Relaxed structures: amorphous Ge20Sb19Te61

A learned potential made each cell by melting and quenching, and set its density. DFT then relaxed only the atoms.

A cell of the glass (Ge16Sb16Te50), relaxed in r2SCAN-D3:
82
Lattice="14.0002 0 0 0 14.0002 0 0 0 14.0002" pbc="T T T"
Sb 0.248 6.325 0.224
Sb 6.26 4.683 0.645
Te 11.442 6.395 0.607
Te 6.544 13.424 1.043
Ge 3.936 13.907 1.096
Sb 11.627 9.248 1.204
Te 11.62 2.216 1.282
Te 8.848 10.076 1.344
Te 5.342 8.905 1.514
Te 0.882 9.021 1.458
Ge 0.561 2.378 1.583
Te 8.462 2.996 1.866
Sb 10.178 13.727 2.012
Te 3.867 2.396 2.124
Te 12.372 12.073 2.43
Ge 6.454 1.564 2.598
Te 1.03 4.782 2.703
Te 2.912 12.29 2.816
Ge 5.77 11.989 3.474
Ge 11.695 2.347 3.936
Te 0.816 7.691 3.958
Te 0.169 1.266 4.17
Te 6.835 5.372 4.239
Te 11.393 4.87 4.426
Te 11.095 8.319 4.36
Ge 3.294 0.934 4.518
Sb 8.14 8.662 4.481
Sb 4.269 6.666 4.582
Te 9.982 0.585 4.798
Te 6.05 0.452 4.969
Te 4.906 9.402 5.03
Te 8.466 11.382 5.082
Te 0.684 10.305 5.159
Sb 11.528 10.985 5.186
Ge 0.524 3.773 5.426
Te 3.247 3.316 6.023
Te 2.079 13.273 6.803
Sb 10.319 4.314 6.982
Sb 7.516 5.258 6.98
Sb 13.255 13.71 7.038
Te 0.186 6.554 7.236
Te 4.207 6.5 7.391
Te 8.118 8.051 7.353
Ge 0.298 9.21 7.54
Ge 7.52 2.042 7.804
Ge 11.385 6.757 7.758
Ge 5.282 8.948 7.767
Te 13.449 2.488 7.899
Te 9.117 13.815 8.138
Te 5.268 12.565 8.156
Te 11.917 9.937 8.27
Sb 2.47 1.921 8.409
Te 2.499 9.701 8.874
Te 5.356 1.119 9.263
Ge 2.65 12.346 9.31
Te 13.242 12.466 9.575
Te 8.406 3.575 9.912
Sb 10.681 1.802 10.097
Sb 0.406 5.252 10.099
Te 3.171 4.353 10.161
Te 8.821 10.227 10.315
Te 11.355 6.511 10.494
Sb 8.013 12.946 10.631
Te 5.387 7.375 10.657
Te 13.878 0.95 10.902
Te 0.832 7.719 11.459
Ge 6.735 9.434 11.625
Te 5.142 11.421 11.835
Te 11.113 4.086 11.939
Te 10.065 0.047 12.269
Ge 3.386 7.868 12.288
Te 11.703 10.333 12.48
Te 0.36 11.026 12.606
Te 2.941 0.015 12.694
Te 5.762 2.712 12.715
Ge 3.113 3.365 12.717
Te 13.898 3.714 12.682
Te 8.221 6.2 13.371
Sb 0.244 13.718 13.483
Sb 3.506 10.156 13.788
Ge 7.355 8.604 13.865
Te 3.491 5.888 13.977

A cell of the glass (Ge16Sb14Te48), relaxed in r2SCAN-D3:
78
Lattice="13.7644 0 0 0 13.7644 0 0 0 13.7644" pbc="T T T"
Te 11.167 10.767 0.248
Sb 1.894 6.491 0.337
Ge 8.201 12.908 0.366
Te 1.071 3.206 0.488
Ge 7.914 3.426 0.494
Sb 9.116 8.55 0.468
Sb 5.037 10.006 0.631
Te 5.326 3.272 0.713
Sb 11.322 5.17 1.046
Te 1.481 9.243 1.133
Te 4.734 6.957 1.213
Te 11.645 0.951 1.499
Ge 3.794 0.408 1.839
Te 7.403 9.893 2.248
Ge 0.112 13.588 2.374
Te 13.599 4.651 2.625
Te 10.389 7.304 2.658
Te 9.09 3.348 2.827
Sb 9.522 13.638 3.347
Ge 5.548 3.498 3.376
Te 3.334 11.804 3.408
Te 10.831 11.049 3.621
Sb 0.464 11.238 3.595
Te 1.473 1.59 3.672
Te 5.514 0.894 3.88
Te 3.289 4.613 4.076
Ge 7.498 4.911 4.399
Te 0.153 7.892 4.733
Te 4.61 8.366 4.682
Te 11.551 1.072 4.979
Ge 3.025 0.046 5.312
Te 11.531 4.852 5.54
Ge 4.908 5.851 5.802
Ge 6.17 10.465 5.866
Ge 2.385 8.444 6.095
Te 8.388 8.765 6.052
Ge 9.763 11.123 6.094
Te 8.012 13.104 6.068
Te 0.409 12.393 6.232
Ge 10.323 2.77 6.544
Te 7.748 3.209 6.532
Ge 0.816 5.095 6.707
Te 12.302 8.834 6.743
Te 1.687 2.538 7.075
Te 2.207 10.646 7.492
Te 3.04 6.476 7.736
Sb 11.075 6.464 7.811
Te 10.924 11.676 8.426
Te 5.964 10.379 8.594
Te 4.625 13.653 8.572
Sb 4.478 2.75 8.663
Ge 7.794 8.559 8.685
Sb 8.769 13.632 8.91
Te 10.82 1.993 9.037
Te 6.429 6.33 9.048
Te 13.405 5.687 9.147
Sb 0.523 2.507 9.628
Sb 8.498 4.545 9.884
Te 0.52 13.42 9.892
Te 9.794 8.301 10.398
Te 6.771 2.452 10.484
Te 0.195 9.99 10.895
Te 3.014 2.93 11.045
Sb 3.173 13.296 11.021
Ge 10.645 10.802 11.101
Te 2.966 10.275 11.245
Te 2.618 6.877 11.395
Te 8.313 12.02 11.527
Te 6.309 9.145 12.015
Sb 5.335 6.463 12.235
Te 12.8 3.045 12.401
Sb 12.425 0.126 12.538
Te 12.637 6.749 12.717
Te 8.554 5.523 12.807
Te 9.069 1.49 13.002
Ge 13.238 9.236 13.306
Te 1.048 13.04 13.738
Te 5.536 13.057 13.698

A cell of the glass (Ge16Sb16Te49), relaxed in r2SCAN-D3:
81
Lattice="13.9377 0 0 0 13.9377 0 0 0 13.9377" pbc="T T T"
Te 4.518 10.654 0.381
Te 10.928 8.311 0.541
Te 10.267 4.341 0.942
Te 3.104 6.887 1.008
Sb 11.026 1.147 1.301
Ge 5.464 4.975 1.333
Te 11.912 12.261 1.257
Te 13.726 1.95 1.75
Te 7.717 13.221 1.746
Ge 6.852 10.365 1.754
Te 6.932 7.248 1.885
Ge 0.729 13.179 2.132
Te 7.822 3.619 2.256
Ge 6.13 1.344 2.417
Te 3.377 0.068 2.695
Ge 3.752 11.378 2.778
Sb 9.751 8.396 3.18
Te 1.512 10.238 3.256
Te 2.332 3.468 3.57
Sb 2.056 6.353 3.643
Sb 12.538 8.871 3.617
Ge 11.993 11.569 3.813
Te 10.953 5.986 4.015
Te 5.718 10.562 4.253
Te 9.522 11.88 4.632
Sb 4.975 3.702 4.739
Te 4.658 6.566 4.784
Te 13.584 13.558 4.8
Te 6.366 0.57 5.042
Te 10.624 1.499 4.968
Ge 8.256 2.084 5.967
Te 7.769 4.684 6.234
Sb 0.82 11.32 6.33
Te 8.474 8.34 6.435
Te 12.554 8.756 6.431
Te 11.731 3.284 6.75
Ge 10.709 6.669 6.679
Sb 1.443 2.536 6.827
Te 0.735 5.315 6.977
Te 3.151 12.833 7.031
Te 2.366 8.794 7.096
Sb 10.131 10.706 7.123
Te 4.172 3.078 7.52
Sb 4.61 10.357 7.704
Sb 3.308 6.117 7.814
Te 11.439 13.525 8.271
Te 8.228 1.572 8.591
Te 6.419 7.605 8.798
Te 7.778 11.531 8.849
Ge 10.942 2.108 9.069
Sb 7.199 4.287 9.096
Te 13.822 11.35 9.224
Te 0.939 1.68 9.645
Te 12.407 7.687 9.888
Ge 2.097 12.95 9.892
Sb 8.7 9.061 9.955
Sb 13.407 5.088 10.168
Ge 0.94 8.987 10.159
Te 9.619 5.058 10.493
Te 4.095 10.567 10.53
Sb 9.743 13.036 10.539
Te 4.715 0.214 10.558
Ge 3.415 2.642 10.589
Te 2.25 5.966 10.63
Te 4.682 7.804 11.147
Te 11.206 10.87 11.513
Te 11.259 1.383 12.266
Te 7.419 9.412 12.43
Te 7.047 2.214 12.493
Ge 9.457 3.295 12.521
Te 6.042 5.115 12.551
Te 1.236 13.01 12.83
Te 0.653 9.457 12.94
Te 7.497 13.223 12.924
Ge 0.515 2.012 12.994
Te 13.417 4.94 13.084
Ge 1.196 6.957 13.124
Te 3.114 2.75 13.433
Sb 8.388 6.852 13.394
Sb 3.912 13.803 13.39
Ge 9.698 10.681 13.786

A cell of the glass (Ge16Sb16Te50), relaxed in r2SCAN-D3:
82
Lattice="14.0002 0 0 0 14.0002 0 0 0 14.0002" pbc="T T T"
Te 10.069 1.173 0.18
Te 13.348 3.864 0.256
Te 6.731 2.434 0.576
Te 8.474 11.237 0.611
Ge 2.072 3.817 0.762
Te 2.425 10.244 0.781
Sb 12.806 1.104 0.947
Te 12.855 7.554 1.351
Sb 5.146 9.802 1.508
Te 5.597 5.148 1.746
Te 9.885 5.265 1.789
Te 13.066 11.785 1.972
Sb 5.884 13.96 2.039
Ge 1.84 7.613 2.149
Te 3.209 0.864 2.356
Sb 9.017 2.619 2.373
Sb 12.994 5.122 3.009
Te 4.56 7.529 3.109
Sb 1.808 11.671 3.186
Te 9.236 12.167 3.167
Ge 12.506 9.267 3.396
Te 11.941 1.473 3.628
Te 1.735 5.208 3.619
Te 4.946 11.387 3.896
Te 8.345 8.37 4.003
Ge 0.589 1.98 4.227
Ge 9.797 6.242 4.242
Sb 4.648 3.064 4.397
Ge 12.237 12.794 4.394
Te 6.764 1.133 4.542
Ge 10.285 10.079 4.498
Te 0.881 9.33 4.629
Te 12.135 7.08 5.165
Te 6.333 5.159 5.584
Te 0.627 13.66 5.632
Te 9.043 4.212 5.654
Te 0.032 3.862 6.043
Ge 4.206 9.566 6.086
Sb 5.09 13.493 6.442
Te 9.668 13.292 6.469
Te 3.67 2.059 6.863
Te 3.585 5.824 6.88
Te 6.515 10.417 7.161
Sb 10.07 10.627 7.22
Te 11.781 2.686 7.273
Te 2.732 11.368 7.522
Ge 5.413 4.264 8.001
Te 12.838 10.758 7.978
Sb 12.729 13.881 7.96
Te 7.229 0.198 8.168
Te 10.813 6.594 8.503
Sb 13.552 7.553 8.726
Te 7.239 6.778 8.763
Te 1.056 0.826 9.252
Ge 12.037 4.302 9.377
Te 3.066 7.551 9.384
Ge 5.815 10.587 9.649
Te 0.48 4.994 9.731
Te 8.618 2.889 9.775
Te 5.119 0.806 10.044
Ge 5.502 8.194 10.141
Sb 3.472 11.8 10.232
Te 11.055 0.286 10.579
Ge 7.544 5.074 10.753
Ge 10.12 8.051 10.801
Te 7.927 11.302 10.961
Sb 11.821 10.976 11.178
Te 12.827 8.243 11.438
Te 2.392 9.42 11.394
Sb 10.768 3.263 11.502
Te 5.231 4.028 11.577
Sb 13.674 0.744 11.667
Sb 6.965 13.86 11.938
Te 9.479 5.906 12.338
Te 0.179 12.04 12.284
Te 2.614 2.268 12.409
Te 6.094 8.033 12.712
Ge 4.753 5.897 13.336
Te 4.839 12.524 13.302
Te 2.195 6.3 13.499
Te 10.632 9.803 13.673
Ge 2.558 13.991 13.815

A cell of the glass (Ge16Sb14Te48), relaxed in r2SCAN-D3:
78
Lattice="13.7644 0 0 0 13.7644 0 0 0 13.7644" pbc="T T T"
Te 9.095 2.082 0.119
Te 12.812 4.38 0.198
Te 3.057 7.393 0.237
Sb 4.755 10.083 0.27
Ge 5.428 6.257 0.501
Sb 11.817 10.671 0.592
Ge 5.672 0.496 0.656
Sb 0.33 1.824 0.764
Te 2.863 3.152 0.913
Te 12.176 7.861 0.972
Te 3.299 12.921 1.123
Te 10.882 1.396 2.101
Te 9.257 11.03 2.187
Te 9.321 5.563 2.531
Sb 7.288 3.586 2.574
Ge 7.856 8.781 2.605
Te 13.018 12.182 2.707
Ge 3.144 7.538 2.969
Te 1.43 9.581 2.983
Te 5.482 5.691 3.105
Te 6.539 0.105 3.273
Sb 11.642 3.945 3.251
Ge 4.507 12.321 3.401
Ge 2.35 3.498 3.45
Te 5.429 9.826 3.475
Te 0.318 1.798 3.622
Te 1.256 5.782 3.824
Te 11.938 7.483 4.388
Sb 11.08 10.92 4.438
Ge 9.612 6.332 5.247
Te 3.978 2.585 5.31
Ge 1.932 10.281 5.436
Te 10.17 13.478 5.384
Sb 7.428 3.25 5.539
Te 2.856 12.72 5.466
Te 10.335 3.699 5.922
Sb 6.614 9.181 6.596
Te 6.539 5.639 6.749
Ge 13.197 7.767 6.729
Ge 3.898 4.788 6.826
Te 3.471 8.764 6.867
Te 13.453 10.395 6.865
Te 0.214 4.082 7.03
Ge 1.686 6.428 7.046
Te 9.611 9.665 6.99
Te 6.303 12.048 7.008
Ge 8.907 12.186 7.23
Te 12.724 0.624 7.906
Te 7.678 1.552 7.973
Ge 4.974 1.029 8.263
Ge 1.637 1.291 8.371
Te 11.523 7.04 8.59
Te 2.247 12.442 8.905
Te 4.083 3.514 9.206
Te 7.419 8.572 9.324
Sb 13.347 4.973 9.644
Te 9.237 13.375 9.555
Te 1.881 6.567 9.732
Sb 6.551 4.721 10.136
Sb 11.819 11.382 10.097
Te 10.716 3.068 10.187
Ge 12.607 1.28 10.391
Te 5.246 7.169 10.379
Sb 6.611 11.743 10.578
Te 0.252 9.592 10.702
Te 5.383 0.552 10.939
Te 1.185 2.281 10.971
Te 4.096 10.342 11.208
Te 10.067 9.762 11.614
Sb 2.743 12.866 11.613
Sb 11.793 7.545 11.857
Te 9.255 6.04 12.233
Te 12.04 13.246 12.193
Ge 10.566 3.867 12.66
Te 6.067 4.044 12.998
Te 0.953 10.543 13.185
Te 7.077 12.012 13.47
Te 7.078 8.352 13.727

A cell of the glass (Ge16Sb16Te49), relaxed in r2SCAN-D3:
81
Lattice="13.9377 0 0 0 13.9377 0 0 0 13.9377" pbc="T T T"
Ge 0.211 0.052 0.285
Te 9.51 6.566 0.415
Te 6.147 9.418 0.365
Te 13.281 3.985 0.707
Te 6.59 13.567 0.708
Te 2.174 1.666 1.049
Te 2.856 7.059 0.957
Te 13.204 8.728 1.089
Te 9.639 10.688 1.089
Ge 10.932 4.598 1.713
Te 2.571 11.271 1.745
Te 9.44 2.474 1.957
Ge 4.499 3.608 2.077
Te 12.721 13.186 2.296
Te 0.616 6.097 2.48
Te 6.32 5.593 2.625
Ge 10.411 8.03 2.707
Ge 4.128 13.678 2.732
Te 4.356 7.459 3.43
Sb 0.849 2.292 3.517
Te 5.994 1.863 3.573
Sb 0.748 11.919 3.879
Te 8.872 12.999 3.883
Te 11.481 5.74 4.002
Te 8.053 8.548 4.198
Te 5.458 11.63 4.198
Te 1.332 8.429 4.304
Sb 10.486 1.469 4.43
Te 2.836 4.192 4.418
Te 2.337 0.246 4.848
Te 11.86 9.875 5.104
Ge 9.363 10.598 5.138
Sb 8.571 5.378 5.477
Sb 4.858 2.745 6.015
Sb 3.354 10.888 6.133
Sb 6.798 13.154 6.206
Te 8.701 2.546 6.297
Te 12.826 13.377 6.29
Te 13.073 3.293 6.392
Te 5.902 5.303 6.651
Sb 0.201 7.504 6.655
Te 4.819 8.622 6.917
Te 8.462 11.193 7.507
Sb 12.237 11.052 7.742
Te 2.433 6.244 7.804
Te 9.708 6.468 7.864
Te 4.393 12.676 8.062
Ge 0.796 4.278 8.179
Te 0.767 9.801 8.205
Ge 13.425 1.21 8.253
Te 2.327 2.139 8.459
Ge 10.912 3.939 8.698
Te 10.527 0.738 9.091
Sb 5.686 10.128 9.166
Te 6.815 1.876 9.419
Ge 7.669 5.348 9.415
Te 13.075 4.605 10.169
Te 0.316 12.693 10.185
Te 4.339 4.919 10.583
Te 7.229 7.858 10.569
Te 3.562 9.691 10.937
Sb 1.276 2.042 11.107
Te 9.685 4.474 11.212
Sb 11.685 13.025 11.171
Sb 8.922 1.72 11.253
Ge 5.373 2.71 11.445
Te 11.402 8.977 11.429
Te 8.115 11.759 11.375
Te 3.716 0.773 11.931
Te 1.27 6.958 12.149
Ge 5.051 7.736 12.325
Sb 2.389 4.411 12.566
Ge 8.727 9.251 12.729
Te 12.295 1.354 12.823
Sb 5.541 11.7 12.779
Ge 12.548 6.939 13.062
Te 1.47 11.939 13.051
Sb 12.046 10.786 13.528
Te 6.736 3.147 13.675
Ge 9.05 13.04 13.713
Ge 6.798 5.916 13.899
